LiFeHfSnO6 (R3)

LiFeHfSnO6 was derived from LiFeTi2O6 (R3; itself a constructed crystal) by replacing 50% of the Ti by Hf in an ordered pattern, then replacing Ti by Sn.

HSE06: hybrid DFT (our DFT code), gave the structure
r2SCAN: meta-GGA DFT (our DFT code), relaxed for itself
PBEsol+SOC: plane-wave DFT (VASP), at the HSE06 geometry

Computing times, on virtual CPUs of a shared AMD EPYC server
Method | k-points | One run
HSE06 (our DFT code) | 7×7×7 | 3.7 min on 8 CPUs
HSE06 (VASP) | 3×3×3 | not given
r2SCAN (our DFT code) | 7×7×7 | 2.2 min on 1 CPU
PBEsol+SOC (VASP) | 7×7×7 | not given
r2SCAN+rVV10 (our DFT code) | 7×7×7 | 85 s on 1 CPU
TASK (VASP) | 7×7×7 | not given
HSEsol (VASP) | 3×3×3 | not given
HSE06+BSE (VASP) | 6×6×6 | not given
PBEsol+DMFT (w2dynamics) | 8×8×8 | not given
One run is the wall time to compute the 10-atom cell from scratch, at fixed geometry with those k-points, plus any analysis of its bands, orbitals and charges, which differs between methods. Semilocal runs correct the energies, forces and stresses of HSE06 (VASP) and HSEsol (VASP) for a coarse k-mesh, and a single run's time leaves them out. The time of a method with +BSE in its name includes its semilocal bands and screening, but not the run whose gap it borrows. DMFT's k-points and times are for primitive cells, which can have fewer atoms, and one run covers its bands and all the iterations of its loop.

Bulk LiFeHfSnO6 was computed with parallel spins. At its relaxed geometry under PBEsol, one antiparallel start ends about 25 meV per magnetic atom lower, so the moment, gap and stability given are not the ground state's.

Band gap (eV): HSE06 gives 3.62, r2SCAN gives 1.77, PBEsol+SOC gives 0.63
Formation energy (eV/atom): HSE06 gives −2.255, r2SCAN gives −2.345
Spin moment per atom (μB): HSE06 gives 0.50, r2SCAN gives 0.50, PBEsol+SOC gives 0.50
Volume per atom (Å³): HSE06 gives 11.23, r2SCAN gives 11.24

Dynamical mean-field theory (PBEsol+DMFT in w2dynamics; U = 7.2 eV and J = 0.82 eV on Fe d; a static U of 8 eV on O p) describes the paramagnet at 600 K. Such results depend on U and J, and a gap is typically 0.6 eV off. The paramagnet is an insulator, whose states are 40% Fe d just below the gap and 55% just above. It has a gap of about 3.9 eV and unscreened d moments of up to 4.7 μB. Excitons were added by the Bethe-Salpeter equation (HSE06+BSE, in VASP), on r2SCAN bands moved rigidly to the gap of HSE06. In tests, such excitons' binding energies lay 10 to 90% above those of published calculations. The ions are held still. In a polar crystal their screening weakens the real binding, at times severalfold if it is well under 1 eV. In a magnet the binding energy is rough, and excitons that flip a spin are left out. The equation's k-mesh and limited bands can put its refractive index 5% off, or 10% near the absorption edge. HSE06's gap is often 1 to 3 eV too narrow in a wide-gap crystal, and about 1 eV in a thin film, which puts the excitons too low by as much, and an index up to 15% too high. In HSE06+BSE, the lowest direct exciton's binding energy is 0.99 eV, the lowest bright exciton's energy is 3.54 eV and the mean refractive index at 589 nm is 2.10. The binding energy counts from the smallest direct gap, and that exciton is dark or weak.

At 0 K, the machine-learned potential PET-OMat-S finds no imaginary vibration in a supercell of 80 atoms.

The crystal is trigonal (R3). Its primitive cell in fractional coordinates:
a, b, c = 5.559, 5.559, 5.559 Å; α, β, γ = 56.72°, 56.72°, 56.72°
Li 0.9925 0.9925 0.9925
O 0.4379 0.8141 0.0988
O 0.8141 0.0988 0.4379
O 0.0988 0.4379 0.8141
O 0.5881 0.3361 0.9145
O 0.3361 0.9145 0.5881
O 0.9145 0.5881 0.3361
Hf 0.5049 0.5049 0.5049
Sn 0.2137 0.2137 0.2137
Fe 0.7151 0.7151 0.7151